Relaxed structures from a DFT study of these cases:
- Br in place of one Si atom in the top plane of the Si-terminated MnP-type RhSi(011) surface; axes b < a < c
- Br in place of one Si atom 1.4 Å below the Si-terminated MnP-type RhSi(011) surface; axes b < a < c
- Br in place of one Si atom 2.6 Å below the Si-terminated MnP-type RhSi(011) surface; axes b < a < c
- Br in place of one Si atom 4.2 Å below the Si-terminated MnP-type RhSi(011) surface; axes b < a < c

They can include metastable forms, forms that only their symmetry keeps from distorting, and reference structures, such as a clean host or a free molecule. Many lattices were held, and may come from another functional. Learned potentials proposed many of the starting structures, and made any amorphous part.

A slab (1 Br, 32 Rh and 31 Si atoms), relaxed in rev-vdW-DF2 with the first 20 atoms held:
64
Lattice="9.0261 0 0 -2.1576 8.7645 0 0 0 23.6" pbc="T T F"
Si 0.008 1.305 5.5
Si 6.682 4.062 5.5
Si 3.442 5.688 5.5
Si 1.09 8.444 5.5
Rh -0.078 3.615 6.226
Rh 4.418 3.594 6.226
Rh -1.174 7.976 6.226
Rh 3.356 7.998 6.226
Rh 2.271 1.739 6.491
Rh 6.801 1.761 6.491
Rh 1.209 6.143 6.491
Rh 5.705 6.121 6.491
Si 4.537 1.292 7.217
Si 2.185 4.05 7.217
Si -1.054 5.675 7.217
Si 5.619 8.432 7.217
Si 1.077 0.468 8.293
Si 7.751 3.225 8.293
Si 4.511 4.85 8.293
Si 2.159 7.607 8.293
Rh 5.504 2.732 9.059
Rh 1.018 2.766 9.066
Rh -0.091 7.113 9.054
Rh 4.453 7.15 9.056
Rh 3.347 0.877 9.286
Rh 7.894 0.923 9.273
Rh 2.301 5.307 9.275
Rh 6.785 5.258 9.285
Si 5.632 0.445 10.001
Si 3.271 3.193 9.992
Si 0.04 4.83 10.01
Si 6.704 7.573 9.993
Si -0.203 2.378 11.102
Si 5.599 4.014 11.105
Si 3.229 6.77 11.1
Si -0.001 8.385 11.105
Rh 2.071 1.949 11.838
Rh 6.56 1.913 11.821
Rh 0.973 6.29 11.834
Rh 5.5 6.328 11.823
Rh 4.411 0.06 12.025
Rh 8.941 0.088 12.019
Rh 3.356 4.48 12.014
Rh 7.863 4.432 12.052
Si 4.332 2.373 12.769
Si 1.107 3.999 12.811
Si -1.257 6.757 12.782
Si 4.517 8.381 12.798
Si 0.912 1.438 13.92
Si 4.348 5.795 13.948
Si 6.758 3.142 13.959
Si 1.207 7.518 13.959
Rh 3.256 1.049 14.505
Rh 7.685 0.952 14.566
Rh 2.049 5.374 14.568
Rh 6.701 5.471 14.557
Rh -0.068 3.53 14.793
Rh 4.542 3.529 14.779
Rh -1.063 7.955 14.798
Rh 3.437 7.896 14.853
Si 5.699 7.46 15.344
Si 5.49 1.446 15.382
Si -0.106 5.863 15.41
Br 2.261 3.09 16.066

A slab (1 Br, 32 Rh and 31 Si atoms), relaxed in rev-vdW-DF2 with the first 20 atoms held:
64
Lattice="9.0261 0 0 -2.1576 8.7645 0 0 0 23.6" pbc="T T F"
Si 0.008 1.305 5.5
Si 6.682 4.062 5.5
Si 3.442 5.688 5.5
Si 1.09 8.444 5.5
Rh -0.078 3.615 6.226
Rh 4.418 3.594 6.226
Rh -1.174 7.976 6.226
Rh 3.356 7.998 6.226
Rh 2.271 1.739 6.491
Rh 6.801 1.761 6.491
Rh 1.209 6.143 6.491
Rh 5.705 6.121 6.491
Si 4.537 1.292 7.217
Si 2.185 4.05 7.217
Si -1.054 5.675 7.217
Si 5.619 8.432 7.217
Si 1.077 0.468 8.293
Si 7.751 3.225 8.293
Si 4.511 4.85 8.293
Si 2.159 7.607 8.293
Rh 1.006 2.778 9.03
Rh 5.5 2.734 9.053
Rh -0.086 7.114 9.056
Rh 4.44 7.153 9.052
Rh 3.351 0.875 9.246
Rh 7.886 0.922 9.275
Rh 2.31 5.302 9.291
Rh 6.789 5.251 9.291
Si 5.615 0.441 10.034
Si 3.282 3.186 9.996
Si 0.046 4.84 10.027
Si 6.696 7.56 9.988
Si -0.179 2.366 11.079
Si 5.633 3.966 11.127
Si 3.291 6.742 11.136
Si 0.054 8.352 11.104
Rh 2.143 1.934 11.702
Rh 6.595 1.877 11.852
Rh 1.022 6.283 11.888
Rh 5.558 6.28 11.858
Rh 8.972 0.055 11.957
Rh 3.419 4.429 12.045
Rh 4.443 0.042 12.118
Rh 7.92 4.396 12.093
Si 1.174 4.019 12.795
Si 4.349 2.326 12.889
Si -1.221 6.751 12.868
Si 4.582 8.346 12.862
Si 6.888 3.042 13.985
Si 4.509 5.706 13.979
Si 1.359 7.449 14.029
Br 1.084 1.292 14.083
Rh 2.247 5.232 14.61
Rh 6.839 5.341 14.659
Rh 7.771 0.836 14.756
Rh 3.488 0.956 14.849
Rh 0.083 3.488 14.871
Rh 4.649 3.479 14.925
Rh 3.565 7.786 14.924
Rh -0.887 7.75 15.039
Si 0.071 5.708 15.433
Si 5.799 7.292 15.438
Si 5.647 1.379 15.48
Si 2.429 3.128 15.69

A slab (1 Br, 32 Rh and 31 Si atoms), relaxed in rev-vdW-DF2 with the first 20 atoms held:
64
Lattice="9.0261 0 0 -2.1576 8.7645 0 0 0 23.6" pbc="T T F"
Si 0.008 1.305 5.5
Si 6.682 4.062 5.5
Si 3.442 5.688 5.5
Si 1.09 8.444 5.5
Rh -0.078 3.615 6.226
Rh 4.418 3.594 6.226
Rh -1.174 7.976 6.226
Rh 3.356 7.998 6.226
Rh 2.271 1.739 6.491
Rh 6.801 1.761 6.491
Rh 1.209 6.143 6.491
Rh 5.705 6.121 6.491
Si 4.537 1.292 7.217
Si 2.185 4.05 7.217
Si -1.054 5.675 7.217
Si 5.619 8.432 7.217
Si 1.077 0.468 8.293
Si 7.751 3.225 8.293
Si 4.511 4.85 8.293
Si 2.159 7.607 8.293
Rh 5.499 2.738 9.043
Rh 4.465 7.15 9.045
Rh 1.019 2.77 9.058
Rh -0.096 7.126 9.074
Rh 3.348 0.872 9.288
Rh 7.896 0.932 9.261
Rh 2.312 5.306 9.271
Rh 6.789 5.264 9.297
Si 5.65 0.448 9.976
Si 3.256 3.174 10.011
Si 0.042 4.827 9.977
Si 6.694 7.591 10.021
Si -0.164 2.361 11.132
Si 5.596 4.022 11.086
Si 3.257 6.775 11.097
Si -0.018 8.441 11.139
Rh 6.59 1.911 11.795
Rh 0.966 6.314 11.763
Rh 5.506 6.333 11.841
Rh 2.106 1.986 11.905
Rh 4.427 0.056 11.972
Rh 8.948 0.103 12.006
Rh 3.384 4.479 12.008
Rh 7.841 4.451 12.024
Si 4.384 2.342 12.73
Si 1.066 4.058 12.661
Si -1.255 6.811 12.802
Si 4.538 8.422 12.833
Si 6.731 3.092 13.918
Si 4.348 5.772 13.949
Si 1.204 7.447 13.9
Rh 3.377 0.952 14.462
Si 2.187 2.898 14.537
Rh 2.07 5.303 14.489
Rh 6.696 5.451 14.498
Rh 7.659 0.953 14.748
Rh -0.103 3.527 14.676
Rh 4.52 3.497 14.758
Rh 3.434 7.835 14.832
Rh -1.002 7.904 14.925
Si 5.684 7.371 15.332
Si 5.455 1.399 15.412
Si -0.093 5.772 15.367
Br 0.633 1.303 16.381

A slab (1 Br, 32 Rh and 31 Si atoms), relaxed in rev-vdW-DF2 with the first 20 atoms held:
64
Lattice="9.0261 0 0 -2.1576 8.7645 0 0 0 23.6" pbc="T T F"
Si 0.008 1.305 5.5
Si 6.682 4.062 5.5
Si 3.442 5.688 5.5
Si 1.09 8.444 5.5
Rh -0.078 3.615 6.226
Rh 4.418 3.594 6.226
Rh -1.174 7.976 6.226
Rh 3.356 7.998 6.226
Rh 2.271 1.739 6.491
Rh 6.801 1.761 6.491
Rh 1.209 6.143 6.491
Rh 5.705 6.121 6.491
Si 4.537 1.292 7.217
Si 2.185 4.05 7.217
Si -1.054 5.675 7.217
Si 5.619 8.432 7.217
Si 1.077 0.468 8.293
Si 7.751 3.225 8.293
Si 4.511 4.85 8.293
Si 2.159 7.607 8.293
Rh 1.003 2.774 9.041
Rh 5.502 2.731 9.084
Rh -0.087 7.111 9.061
Rh 4.451 7.148 9.061
Rh 3.355 0.872 9.286
Rh 7.893 0.918 9.276
Rh 2.295 5.301 9.277
Rh 6.781 5.273 9.261
Si 5.64 0.435 10.015
Si 3.259 3.198 9.971
Si 0.022 4.825 10.039
Si 6.709 7.572 10.028
Si -0.181 2.341 11.108
Si 5.704 4.011 11.073
Si 3.282 6.72 11.111
Si 0.035 8.341 11.127
Rh 2.034 1.932 11.767
Rh 6.67 1.837 11.878
Rh 0.993 6.259 11.881
Rh 5.557 6.263 11.879
Rh 3.334 4.514 11.987
Rh 9.019 0.017 12.078
Rh 7.904 4.378 12.112
Rh 2.33 8.71 12.064
Br 4.322 2.307 12.918
Si 1.141 3.956 12.89
Si -1.208 6.701 12.884
Si 4.619 8.294 12.861
Si 1.144 1.322 14.021
Si 6.96 3.035 14.134
Si 4.517 5.596 14.051
Si 1.334 7.404 14.068
Rh 7.837 0.851 14.617
Rh 2.276 5.192 14.672
Rh 6.863 5.331 14.708
Rh 3.433 0.908 14.901
Rh 0.166 3.399 14.948
Rh -0.938 7.839 14.939
Rh 3.573 7.783 14.885
Rh 4.728 3.444 15.289
Si 0.061 5.727 15.416
Si 5.821 7.335 15.393
Si 5.693 1.312 15.582
Si 2.423 2.953 15.555

A slab (1 Br, 32 Rh and 31 Si atoms), relaxed in rev-vdW-DF2 with the first 20 atoms held:
64
Lattice="9.0261 0 0 -2.1576 8.7645 0 0 0 23.6" pbc="T T F"
Si 0.008 1.305 5.5
Si 6.682 4.062 5.5
Si 3.442 5.688 5.5
Si 1.09 8.444 5.5
Rh -0.078 3.615 6.226
Rh 4.418 3.594 6.226
Rh -1.174 7.976 6.226
Rh 3.356 7.998 6.226
Rh 2.271 1.739 6.491
Rh 6.801 1.761 6.491
Rh 1.209 6.143 6.491
Rh 5.705 6.121 6.491
Si 4.537 1.292 7.217
Si 2.185 4.05 7.217
Si -1.054 5.675 7.217
Si 5.619 8.432 7.217
Si 1.077 0.468 8.293
Si 7.751 3.225 8.293
Si 4.511 4.85 8.293
Si 2.159 7.607 8.293
Rh 5.463 2.718 8.914
Rh 0.991 2.758 9.037
Rh -0.076 7.107 9.062
Rh 4.462 7.144 9.065
Rh 6.791 5.28 9.194
Rh 3.364 0.848 9.303
Rh 7.874 0.937 9.273
Rh 2.328 5.266 9.326
Si 3.177 3.13 10.038
Si 5.658 0.447 10.087
Si 0.02 4.806 10.114
Si 6.732 7.604 10.069
Si 3.368 6.663 11.147
Si -0.019 2.203 11.153
Br 5.813 3.858 11.178
Si 0.148 8.236 11.167
Rh 2.243 1.793 11.926
Rh 1.134 6.169 11.952
Rh 5.624 6.258 11.992
Rh 6.824 1.659 12.063
Rh 3.471 4.341 12.144
Rh -2.025 8.675 12.2
Rh 2.421 8.683 12.153
Rh -0.876 4.231 12.291
Si -1.059 6.607 12.941
Si 4.392 2.128 13.018
Si 1.325 3.839 12.964
Si 4.688 8.231 12.966
Si 1.194 1.214 14.114
Si 4.59 5.624 14.129
Si 1.436 7.313 14.113
Si 7.046 2.923 14.19
Rh 6.942 5.252 14.725
Rh 3.514 0.836 14.843
Rh 7.945 0.751 14.771
Rh 2.353 5.126 14.778
Rh 4.76 3.364 14.93
Rh 0.242 3.321 14.998
Rh -0.832 7.734 15.006
Rh 3.653 7.704 15.008
Si 5.747 1.259 15.513
Si 2.493 2.867 15.532
Si 0.151 5.643 15.481
Si 5.929 7.257 15.501
